Relaxed structures from a DFT study of B at the (11-22)[1-100] symmetric tilt grain boundary in hcp Ru

They can include metastable forms and reference structures, such as a clean host or a free molecule. Learned potentials proposed many of the starting structures, and made any amorphous part.

A periodic cell (BRu176), relaxed in r2SCAN with the first 24 atoms held:
177
Lattice="9.3673 5.0477 0 0 10.0955 0 0 0 25.3809" pbc="T T T"
Ru 0.763 2.331 0
Ru 1.579 4.855 0
Ru 6.263 4.855 0
Ru 0.763 7.378 0
Ru 5.446 7.378 0
Ru 1.579 9.902 0
Ru 6.263 9.902 0
Ru 5.446 12.426 0
Ru 3.11 3.063 1.249
Ru 3.916 5.587 1.249
Ru 8.599 5.587 1.249
Ru 3.11 8.111 1.249
Ru 7.793 8.111 1.249
Ru 3.916 10.635 1.249
Ru 8.599 10.635 1.249
Ru 7.793 13.159 1.249
Ru 3.11 3.063 24.132
Ru 3.916 5.587 24.132
Ru 8.599 5.587 24.132
Ru 3.11 8.111 24.132
Ru 7.793 8.111 24.132
Ru 3.916 10.635 24.132
Ru 8.599 10.635 24.132
Ru 7.793 13.159 24.132
Ru 1.579 1.249 2.32
Ru 0.763 3.771 2.322
Ru 5.446 3.771 2.323
Ru 1.58 6.296 2.319
Ru 6.263 6.297 2.32
Ru 0.762 8.819 2.322
Ru 5.446 8.819 2.322
Ru 6.263 11.344 2.32
Ru 3.119 4.497 3.502
Ru 7.802 4.496 3.502
Ru 3.908 7.019 3.501
Ru 8.591 7.018 3.501
Ru 3.118 9.543 3.502
Ru 7.803 9.543 3.502
Ru 3.907 12.066 3.501
Ru 8.591 12.067 3.5
Ru 1.561 2.691 4.618
Ru 0.782 5.217 4.617
Ru 5.466 5.217 4.619
Ru 1.562 7.739 4.615
Ru 6.246 7.739 4.618
Ru 0.783 10.263 4.619
Ru 5.466 10.264 4.62
Ru 6.244 12.787 4.619
Ru 3.906 3.43 5.777
Ru 3.123 5.955 5.776
Ru 7.806 5.953 5.78
Ru 3.906 8.478 5.776
Ru 8.589 8.477 5.777
Ru 3.123 11.003 5.778
Ru 7.806 11.003 5.775
Ru 8.589 13.527 5.775
Ru 0.781 1.617 6.896
Ru 1.564 4.139 6.895
Ru 6.247 4.14 6.899
Ru 0.779 6.662 6.895
Ru 5.466 6.664 6.902
Ru 1.566 9.186 6.893
Ru 6.248 9.188 6.898
Ru 5.464 11.712 6.901
Ru 3.125 2.357 8.056
Ru 3.904 4.88 8.053
Ru 8.585 4.877 8.061
Ru 3.125 7.403 8.057
Ru 7.809 7.404 8.061
Ru 3.904 9.924 8.058
Ru 8.585 9.928 8.054
Ru 7.808 12.451 8.057
Ru 0.779 3.078 9.169
Ru 5.461 3.077 9.177
Ru 1.566 5.595 9.174
Ru 6.252 5.598 9.181
Ru 0.781 8.112 9.16
Ru 5.463 8.127 9.175
Ru 1.567 10.647 9.162
Ru 6.253 10.647 9.175
Ru 3.122 3.833 10.349
Ru 8.595 6.336 10.345
Ru 3.919 6.327 10.359
Ru 3.103 8.838 10.36
Ru 7.782 8.85 10.355
Ru 3.922 11.376 10.359
Ru 8.601 11.363 10.358
Ru 7.782 13.885 10.353
Ru 1.623 1.995 11.379
Ru 0.77 4.516 11.436
Ru 5.441 4.508 11.431
Ru 1.579 7.014 11.439
Ru 6.245 7.038 11.43
Ru 0.787 9.497 11.391
Ru 5.442 9.562 11.437
Ru 6.251 12.08 11.438
B 0.294 1.009 12.69
Ru 3.912 2.705 12.692
Ru 3.118 5.23 12.691
Ru 7.74 5.19 12.691
Ru 3.924 7.756 12.692
Ru 8.516 7.8 12.693
Ru 3.114 10.276 12.692
Ru 7.78 10.317 12.692
Ru 8.604 12.792 12.693
Ru 0.771 4.516 13.945
Ru 5.441 4.508 13.95
Ru 1.581 7.017 13.943
Ru 5.441 9.562 13.944
Ru 6.253 12.081 13.944
Ru 1.624 1.997 14.002
Ru 6.247 7.039 13.952
Ru 0.786 9.498 13.991
Ru 3.122 3.832 15.036
Ru 3.92 6.327 15.024
Ru 8.595 6.337 15.038
Ru 3.103 8.837 15.024
Ru 7.782 8.85 15.029
Ru 3.923 11.375 15.023
Ru 8.602 11.361 15.024
Ru 7.782 13.884 15.031
Ru 0.778 3.078 16.213
Ru 5.46 3.077 16.205
Ru 1.566 5.594 16.207
Ru 6.252 5.598 16.201
Ru 0.78 8.111 16.222
Ru 5.462 8.126 16.207
Ru 1.567 10.646 16.22
Ru 6.252 10.646 16.207
Ru 3.124 2.357 17.325
Ru 3.906 4.882 17.328
Ru 8.587 4.878 17.32
Ru 3.124 7.404 17.324
Ru 7.807 7.405 17.32
Ru 3.906 9.927 17.323
Ru 8.586 9.929 17.327
Ru 7.808 12.452 17.324
Ru 0.781 1.618 18.487
Ru 1.565 4.141 18.486
Ru 6.248 4.142 18.483
Ru 0.779 6.662 18.488
Ru 5.466 6.666 18.48
Ru 1.566 9.188 18.488
Ru 6.248 9.19 18.484
Ru 5.464 11.714 18.482
Ru 3.907 3.43 19.604
Ru 3.123 5.954 19.605
Ru 7.806 5.953 19.601
Ru 3.907 8.477 19.605
Ru 8.59 8.477 19.604
Ru 3.123 11.003 19.603
Ru 7.807 11.002 19.606
Ru 8.59 13.526 19.606
Ru 1.562 2.691 20.765
Ru 0.782 5.216 20.765
Ru 5.466 5.216 20.763
Ru 1.563 7.739 20.768
Ru 6.247 7.739 20.764
Ru 0.782 10.262 20.763
Ru 5.465 10.263 20.763
Ru 6.246 12.787 20.764
Ru 3.12 4.498 21.879
Ru 7.803 4.497 21.879
Ru 3.91 7.02 21.88
Ru 8.592 7.02 21.88
Ru 3.119 9.544 21.879
Ru 7.803 9.545 21.879
Ru 3.909 12.067 21.88
Ru 8.592 12.068 21.881
Ru 1.58 1.25 23.06
Ru 0.762 3.772 23.06
Ru 5.446 3.773 23.059
Ru 1.581 6.298 23.061
Ru 6.264 6.298 23.06
Ru 0.762 8.821 23.06
Ru 5.446 8.82 23.059
Ru 6.263 11.346 23.06

A periodic cell (BRu176), relaxed in r2SCAN with the first 24 atoms held:
177
Lattice="9.3673 5.0477 0 0 10.0955 0 0 0 25.3809" pbc="T T T"
Ru 0.763 2.331 0
Ru 1.579 4.855 0
Ru 6.263 4.855 0
Ru 0.763 7.378 0
Ru 5.446 7.378 0
Ru 1.579 9.902 0
Ru 6.263 9.902 0
Ru 5.446 12.426 0
Ru 3.11 3.063 1.249
Ru 3.916 5.587 1.249
Ru 8.599 5.587 1.249
Ru 3.11 8.111 1.249
Ru 7.793 8.111 1.249
Ru 3.916 10.635 1.249
Ru 8.599 10.635 1.249
Ru 7.793 13.159 1.249
Ru 3.11 3.063 24.132
Ru 3.916 5.587 24.132
Ru 8.599 5.587 24.132
Ru 3.11 8.111 24.132
Ru 7.793 8.111 24.132
Ru 3.916 10.635 24.132
Ru 8.599 10.635 24.132
Ru 7.793 13.159 24.132
Ru 1.579 1.249 2.318
Ru 0.763 3.771 2.321
Ru 5.447 3.771 2.32
Ru 1.579 6.297 2.317
Ru 6.263 6.297 2.317
Ru 0.762 8.819 2.321
Ru 5.447 8.82 2.321
Ru 6.264 11.344 2.316
Ru 3.119 4.496 3.499
Ru 7.803 4.496 3.5
Ru 3.906 7.019 3.498
Ru 8.591 7.018 3.499
Ru 3.118 9.547 3.497
Ru 7.802 9.544 3.501
Ru 3.908 12.064 3.499
Ru 8.591 12.066 3.499
Ru 1.561 2.692 4.617
Ru 0.782 5.218 4.617
Ru 5.465 5.217 4.612
Ru 1.564 7.741 4.613
Ru 6.246 7.741 4.614
Ru 0.784 10.266 4.618
Ru 5.465 10.262 4.611
Ru 6.243 12.787 4.615
Ru 3.907 3.432 5.771
Ru 3.121 5.955 5.772
Ru 7.81 5.96 5.772
Ru 3.905 8.473 5.768
Ru 8.589 8.48 5.776
Ru 3.125 11.003 5.773
Ru 7.807 11.005 5.774
Ru 8.593 13.527 5.774
Ru 0.777 1.619 6.902
Ru 1.563 4.144 6.893
Ru 6.258 4.16 6.869
Ru 0.782 6.665 6.891
Ru 5.465 6.667 6.898
Ru 1.564 9.188 6.896
Ru 6.243 9.19 6.895
Ru 5.468 11.716 6.905
Ru 3.114 2.355 8.035
Ru 3.9 4.884 8.044
Ru 8.581 4.88 8.053
Ru 3.127 7.404 8.055
Ru 7.805 7.407 8.056
Ru 3.901 9.924 8.055
Ru 8.589 9.924 8.055
Ru 7.808 12.45 8.055
Ru 5.507 3.078 9.102
Ru 0.778 3.077 9.183
Ru 1.555 5.625 9.155
Ru 6.263 5.612 9.179
Ru 0.777 8.125 9.182
Ru 5.463 8.117 9.18
Ru 1.571 10.644 9.179
Ru 6.265 10.625 9.167
Ru 3.002 3.854 10.33
Ru 3.863 11.242 10.311
Ru 3.925 6.325 10.37
Ru 8.611 6.321 10.358
Ru 3.095 8.79 10.375
Ru 7.798 8.848 10.362
Ru 8.618 11.374 10.365
Ru 7.821 13.903 10.358
B 4.657 2.867 10.968
Ru 1.546 1.962 11.45
Ru 0.767 4.502 11.439
Ru 6.281 7.068 11.439
Ru 0.764 9.552 11.447
Ru 5.503 4.599 11.524
Ru 1.567 7.023 11.45
Ru 5.458 9.538 11.452
Ru 6.38 12.035 11.471
Ru 3.085 5.247 12.719
Ru 7.812 5.242 12.697
Ru 3.92 7.752 12.702
Ru 8.619 7.76 12.7
Ru 3.09 10.264 12.706
Ru 7.803 10.262 12.734
Ru 8.616 12.797 12.695
Ru 3.867 2.698 12.838
Ru 6.261 7.032 13.949
Ru 5.451 9.546 13.946
Ru 1.581 1.982 13.963
Ru 0.766 4.507 13.953
Ru 5.468 4.525 13.987
Ru 1.576 7.029 13.956
Ru 0.773 9.555 13.955
Ru 6.266 12.074 13.981
Ru 3.921 6.323 15.037
Ru 8.598 6.312 15.031
Ru 3.107 8.84 15.032
Ru 7.79 8.835 15.03
Ru 3.925 11.356 15.039
Ru 8.611 11.366 15.034
Ru 7.793 13.891 15.035
Ru 3.104 3.806 15.06
Ru 0.773 3.072 16.21
Ru 5.464 3.075 16.219
Ru 1.563 5.599 16.214
Ru 6.257 5.598 16.218
Ru 0.778 8.124 16.21
Ru 5.462 8.12 16.209
Ru 1.566 10.643 16.213
Ru 6.247 10.643 16.212
Ru 3.124 2.353 17.332
Ru 3.905 4.876 17.335
Ru 8.589 4.878 17.328
Ru 3.123 7.4 17.329
Ru 7.808 7.404 17.331
Ru 3.904 9.921 17.336
Ru 8.588 9.926 17.328
Ru 7.808 12.449 17.327
Ru 0.779 1.616 18.486
Ru 1.563 4.14 18.488
Ru 6.248 4.141 18.49
Ru 0.779 6.664 18.487
Ru 5.463 6.666 18.489
Ru 1.564 9.187 18.488
Ru 6.248 9.186 18.488
Ru 5.463 11.709 18.488
Ru 3.906 3.428 19.609
Ru 3.121 5.953 19.609
Ru 7.807 5.953 19.607
Ru 3.906 8.475 19.608
Ru 8.591 8.476 19.609
Ru 3.122 10.998 19.609
Ru 7.806 10.999 19.607
Ru 8.589 13.523 19.608
Ru 1.562 2.69 20.767
Ru 0.781 5.214 20.766
Ru 5.465 5.215 20.766
Ru 1.562 7.739 20.768
Ru 6.246 7.738 20.769
Ru 0.781 10.262 20.766
Ru 5.465 10.262 20.766
Ru 6.247 12.785 20.767
Ru 3.119 4.496 21.881
Ru 7.803 4.497 21.881
Ru 3.908 7.019 21.883
Ru 8.592 7.019 21.882
Ru 3.119 9.543 21.882
Ru 7.803 9.544 21.881
Ru 3.909 12.066 21.882
Ru 8.592 12.067 21.882
Ru 1.58 1.25 23.062
Ru 0.762 3.772 23.06
Ru 5.446 3.772 23.06
Ru 1.58 6.297 23.062
Ru 6.263 6.297 23.061
Ru 0.762 8.82 23.061
Ru 5.446 8.819 23.061
Ru 6.263 11.345 23.061

A periodic cell (BRu175), relaxed in r2SCAN with the first 24 atoms held:
176
Lattice="9.3673 5.0477 0 0 10.0955 0 0 0 25.3809" pbc="T T T"
Ru 0.763 2.331 0
Ru 1.579 4.855 0
Ru 6.263 4.855 0
Ru 0.763 7.378 0
Ru 5.446 7.378 0
Ru 1.579 9.902 0
Ru 6.263 9.902 0
Ru 5.446 12.426 0
Ru 3.11 3.063 1.249
Ru 3.916 5.587 1.249
Ru 8.599 5.587 1.249
Ru 3.11 8.111 1.249
Ru 7.793 8.111 1.249
Ru 3.916 10.635 1.249
Ru 8.599 10.635 1.249
Ru 7.793 13.159 1.249
Ru 3.11 3.063 24.132
Ru 3.916 5.587 24.132
Ru 8.599 5.587 24.132
Ru 3.11 8.111 24.132
Ru 7.793 8.111 24.132
Ru 3.916 10.635 24.132
Ru 8.599 10.635 24.132
Ru 7.793 13.159 24.132
Ru 1.58 1.251 2.328
Ru 0.764 3.773 2.328
Ru 5.449 3.773 2.328
Ru 1.581 6.297 2.326
Ru 6.265 6.297 2.326
Ru 0.765 8.821 2.33
Ru 5.447 8.819 2.328
Ru 6.265 11.344 2.324
Ru 3.121 4.497 3.511
Ru 7.806 4.497 3.51
Ru 3.908 7.02 3.511
Ru 8.595 7.02 3.507
Ru 3.122 9.544 3.511
Ru 7.806 9.545 3.511
Ru 3.91 12.068 3.507
Ru 8.594 12.067 3.51
Ru 1.565 2.69 4.632
Ru 0.788 5.221 4.632
Ru 5.468 5.217 4.63
Ru 1.566 7.745 4.633
Ru 6.247 7.739 4.628
Ru 0.789 10.267 4.636
Ru 5.471 10.265 4.628
Ru 6.251 12.788 4.63
Ru 3.911 3.43 5.791
Ru 3.128 5.947 5.801
Ru 7.812 5.956 5.791
Ru 3.91 8.476 5.786
Ru 8.598 8.48 5.79
Ru 3.129 11.006 5.788
Ru 7.812 11.005 5.792
Ru 8.596 13.529 5.791
Ru 0.786 1.622 6.918
Ru 1.565 4.143 6.924
Ru 6.256 4.139 6.912
Ru 0.788 6.672 6.927
Ru 5.471 6.663 6.919
Ru 1.57 9.195 6.935
Ru 6.255 9.187 6.911
Ru 5.473 11.714 6.914
Ru 3.135 2.357 8.065
Ru 3.902 4.873 8.083
Ru 8.595 4.884 8.076
Ru 3.13 7.406 8.073
Ru 7.815 7.403 8.063
Ru 3.911 9.93 8.07
Ru 8.6 9.919 8.075
Ru 7.82 12.447 8.082
Ru 0.799 3.071 9.248
Ru 5.477 3.078 9.194
Ru 1.571 5.593 9.213
Ru 6.285 5.606 9.205
Ru 0.787 8.148 9.214
Ru 5.465 8.127 9.189
Ru 6.268 10.64 9.191
Ru 1.599 10.679 9.216
Ru 3.928 11.363 10.344
Ru 3.069 3.774 10.389
Ru 3.916 6.304 10.363
Ru 8.575 6.326 10.359
Ru 3.118 8.823 10.375
Ru 7.801 8.844 10.376
Ru 8.628 11.356 10.39
Ru 7.808 13.892 10.371
B 2.058 1.715 11.37
Ru 0.775 4.476 11.441
Ru 5.455 4.509 11.446
Ru 6.254 7.036 11.439
Ru 5.46 9.554 11.44
Ru 6.269 12.083 11.438
Ru 1.57 7.047 11.451
Ru 0.816 9.677 11.485
Ru 3.929 2.717 12.689
Ru 3.1 5.24 12.681
Ru 7.772 5.239 12.687
Ru 3.93 7.745 12.702
Ru 8.558 7.764 12.707
Ru 3.162 10.265 12.669
Ru 7.773 10.302 12.701
Ru 8.605 12.828 12.688
Ru 1.519 1.961 13.617
Ru 0.745 4.524 13.939
Ru 5.447 4.502 13.934
Ru 1.568 7.033 13.942
Ru 6.255 7.035 13.94
Ru 0.766 9.548 13.95
Ru 5.446 9.55 13.938
Ru 6.253 12.087 13.936
Ru 3.065 3.752 14.966
Ru 3.908 6.3 15.014
Ru 8.592 6.323 15.007
Ru 3.104 8.832 15.02
Ru 7.781 8.851 15.019
Ru 3.905 11.36 15
Ru 8.595 11.374 15.016
Ru 7.784 13.893 15.015
Ru 0.78 3.067 16.135
Ru 5.446 3.072 16.188
Ru 1.56 5.591 16.184
Ru 6.246 5.594 16.188
Ru 0.772 8.122 16.195
Ru 5.446 8.118 16.191
Ru 6.231 10.647 16.189
Ru 1.568 10.655 16.158
Ru 3.111 2.354 17.296
Ru 3.892 4.873 17.3
Ru 8.579 4.88 17.309
Ru 3.116 7.399 17.306
Ru 7.802 7.398 17.308
Ru 3.896 9.929 17.31
Ru 8.588 9.912 17.3
Ru 7.797 12.444 17.308
Ru 0.774 1.619 18.456
Ru 1.553 4.137 18.458
Ru 6.241 4.139 18.469
Ru 0.775 6.665 18.467
Ru 5.458 6.662 18.467
Ru 1.558 9.198 18.456
Ru 6.242 9.185 18.467
Ru 5.457 11.712 18.469
Ru 3.899 3.428 19.588
Ru 3.116 5.949 19.588
Ru 7.801 5.951 19.591
Ru 3.9 8.475 19.59
Ru 8.585 8.473 19.589
Ru 3.117 11.002 19.589
Ru 7.801 10.998 19.588
Ru 8.585 13.525 19.59
Ru 1.557 2.69 20.75
Ru 0.778 5.214 20.749
Ru 0.779 10.264 20.748
Ru 5.46 5.213 20.752
Ru 1.559 7.738 20.752
Ru 6.241 7.737 20.753
Ru 5.461 10.263 20.753
Ru 6.243 12.785 20.753
Ru 3.116 4.494 21.87
Ru 7.801 4.496 21.872
Ru 3.904 7.019 21.871
Ru 8.59 7.019 21.872
Ru 3.117 9.544 21.87
Ru 7.8 9.544 21.871
Ru 3.905 12.068 21.872
Ru 8.589 12.066 21.87
Ru 1.578 1.25 23.053
Ru 0.76 3.772 23.053
Ru 5.444 3.773 23.053
Ru 1.578 6.298 23.053
Ru 6.263 6.298 23.053
Ru 0.761 8.821 23.051
Ru 5.444 8.82 23.053
Ru 6.262 11.345 23.055

A slab (BRu176, net moment 0.1 μB), relaxed in r2SCAN with the first 24 atoms held:
177
Lattice="9.3673 5.0477 0 0 10.0955 0 0 0 36.82" pbc="T T F"
Ru 3.11 3.058 16.586
Ru 3.917 5.582 16.586
Ru 8.601 5.582 16.586
Ru 3.11 8.106 16.586
Ru 7.793 8.106 16.586
Ru 3.917 10.629 16.586
Ru 8.601 10.63 16.586
Ru 7.793 13.153 16.586
Ru 0.765 2.327 17.836
Ru 1.579 4.851 17.836
Ru 6.262 4.851 17.836
Ru 0.765 7.375 17.836
Ru 5.448 7.375 17.836
Ru 1.579 9.899 17.836
Ru 6.262 9.899 17.836
Ru 5.448 12.423 17.836
Ru 3.112 3.066 19.086
Ru 3.915 5.59 19.086
Ru 8.599 5.59 19.086
Ru 3.112 8.114 19.086
Ru 7.795 8.114 19.086
Ru 3.915 10.637 19.086
Ru 8.599 10.637 19.086
Ru 7.795 13.161 19.086
Ru 1.539 1.993 6.498
Ru 0.804 4.513 6.497
Ru 5.488 4.513 6.497
Ru 1.539 7.041 6.498
Ru 6.223 7.041 6.498
Ru 0.804 9.56 6.497
Ru 5.488 9.56 6.497
Ru 6.223 12.088 6.498
Ru 3.141 3.807 7.473
Ru 3.887 6.331 7.472
Ru 8.571 6.331 7.472
Ru 3.141 8.855 7.473
Ru 7.825 8.855 7.473
Ru 3.887 11.379 7.472
Ru 8.571 11.379 7.472
Ru 7.825 13.902 7.473
Ru 0.764 3.061 8.645
Ru 5.447 3.061 8.645
Ru 1.58 5.585 8.644
Ru 6.264 5.585 8.644
Ru 0.764 8.108 8.645
Ru 5.447 8.108 8.645
Ru 1.58 10.633 8.644
Ru 6.264 10.633 8.644
Ru 3.132 2.359 9.763
Ru 3.895 4.882 9.761
Ru 8.579 4.882 9.761
Ru 3.132 7.407 9.763
Ru 7.815 7.406 9.763
Ru 3.895 9.93 9.761
Ru 8.579 9.93 9.761
Ru 7.815 12.454 9.763
Ru 0.779 1.607 10.931
Ru 1.565 4.131 10.931
Ru 6.249 4.131 10.931
Ru 0.779 6.655 10.931
Ru 5.463 6.655 10.931
Ru 1.565 9.178 10.931
Ru 6.249 9.178 10.931
Ru 5.463 11.703 10.931
Ru 3.905 3.427 12.053
Ru 3.122 5.951 12.052
Ru 7.806 5.951 12.052
Ru 3.905 8.475 12.053
Ru 8.589 8.475 12.053
Ru 3.122 10.999 12.052
Ru 7.806 10.999 12.052
Ru 8.589 13.523 12.053
Ru 1.561 2.684 13.21
Ru 0.783 5.208 13.21
Ru 5.466 5.208 13.21
Ru 1.561 7.731 13.21
Ru 6.245 7.731 13.21
Ru 0.783 10.256 13.21
Ru 5.466 10.256 13.21
Ru 6.245 12.779 13.21
Ru 3.119 4.49 14.332
Ru 7.803 4.49 14.332
Ru 3.91 7.012 14.333
Ru 8.593 7.013 14.333
Ru 3.119 9.537 14.332
Ru 7.803 9.537 14.332
Ru 3.91 12.06 14.333
Ru 8.594 12.06 14.333
Ru 1.579 1.245 15.513
Ru 0.765 3.768 15.511
Ru 5.448 3.768 15.511
Ru 1.579 6.293 15.513
Ru 6.263 6.293 15.513
Ru 0.765 8.816 15.511
Ru 5.448 8.816 15.511
Ru 6.263 11.34 15.513
Ru 1.581 1.254 20.162
Ru 0.762 3.776 20.163
Ru 5.446 3.777 20.164
Ru 1.581 6.301 20.162
Ru 6.264 6.302 20.162
Ru 0.762 8.825 20.163
Ru 5.446 8.825 20.163
Ru 6.264 11.349 20.162
Ru 3.121 4.498 21.344
Ru 7.805 4.498 21.345
Ru 3.908 7.022 21.342
Ru 8.591 7.021 21.344
Ru 3.12 9.545 21.344
Ru 7.804 9.546 21.343
Ru 3.908 12.068 21.342
Ru 8.592 12.07 21.343
Ru 1.563 2.692 22.462
Ru 0.781 5.219 22.46
Ru 5.465 5.217 22.461
Ru 1.562 7.742 22.46
Ru 6.247 7.739 22.46
Ru 0.783 10.264 22.464
Ru 5.466 10.264 22.461
Ru 6.247 12.789 22.46
Ru 3.907 3.428 23.619
Ru 3.122 5.951 23.617
Ru 7.806 5.95 23.623
Ru 3.906 8.476 23.62
Ru 8.59 8.472 23.619
Ru 3.123 11.001 23.621
Ru 7.805 10.998 23.617
Ru 8.59 13.524 23.617
Ru 1.56 4.155 24.749
Ru 0.785 1.631 24.756
Ru 6.243 4.154 24.752
Ru 0.783 6.677 24.754
Ru 5.469 6.678 24.756
Ru 1.563 9.204 24.752
Ru 6.243 9.2 24.753
Ru 5.465 11.725 24.753
Ru 3.118 2.343 25.894
Ru 3.909 4.87 25.884
Ru 8.594 4.867 25.902
Ru 3.118 7.394 25.888
Ru 7.807 7.389 25.897
Ru 3.904 9.916 25.896
Ru 8.59 9.915 25.885
Ru 7.803 12.442 25.885
Ru 0.784 3.093 27.045
Ru 5.474 3.091 27.045
Ru 0.79 8.132 27.036
Ru 6.24 10.661 27.048
Ru 1.558 5.611 27.051
Ru 6.246 5.617 27.056
Ru 5.475 8.141 27.051
Ru 1.549 10.664 27.065
Ru 7.784 8.85 28.145
Ru 3.124 3.819 28.164
Ru 3.917 6.327 28.165
Ru 8.594 6.317 28.189
Ru 3.103 8.839 28.18
Ru 3.916 11.371 28.18
Ru 8.603 11.361 28.158
Ru 7.799 13.883 28.174
Ru 0.791 4.545 29.347
Ru 5.458 4.547 29.326
Ru 1.546 7.04 29.343
Ru 5.477 9.595 29.345
Ru 6.224 12.118 29.336
Ru 1.584 2.032 29.36
Ru 6.237 7.062 29.362
Ru 0.814 9.534 29.386
Ru 3.916 2.732 30.326
Ru 3.155 5.251 30.317
Ru 3.897 7.768 30.323
Ru 3.185 10.289 30.337
Ru 7.81 10.306 30.313
Ru 8.557 12.772 30.325
Ru 7.804 5.188 30.365
Ru 8.53 7.833 30.363
B 0.302 1.032 30.635
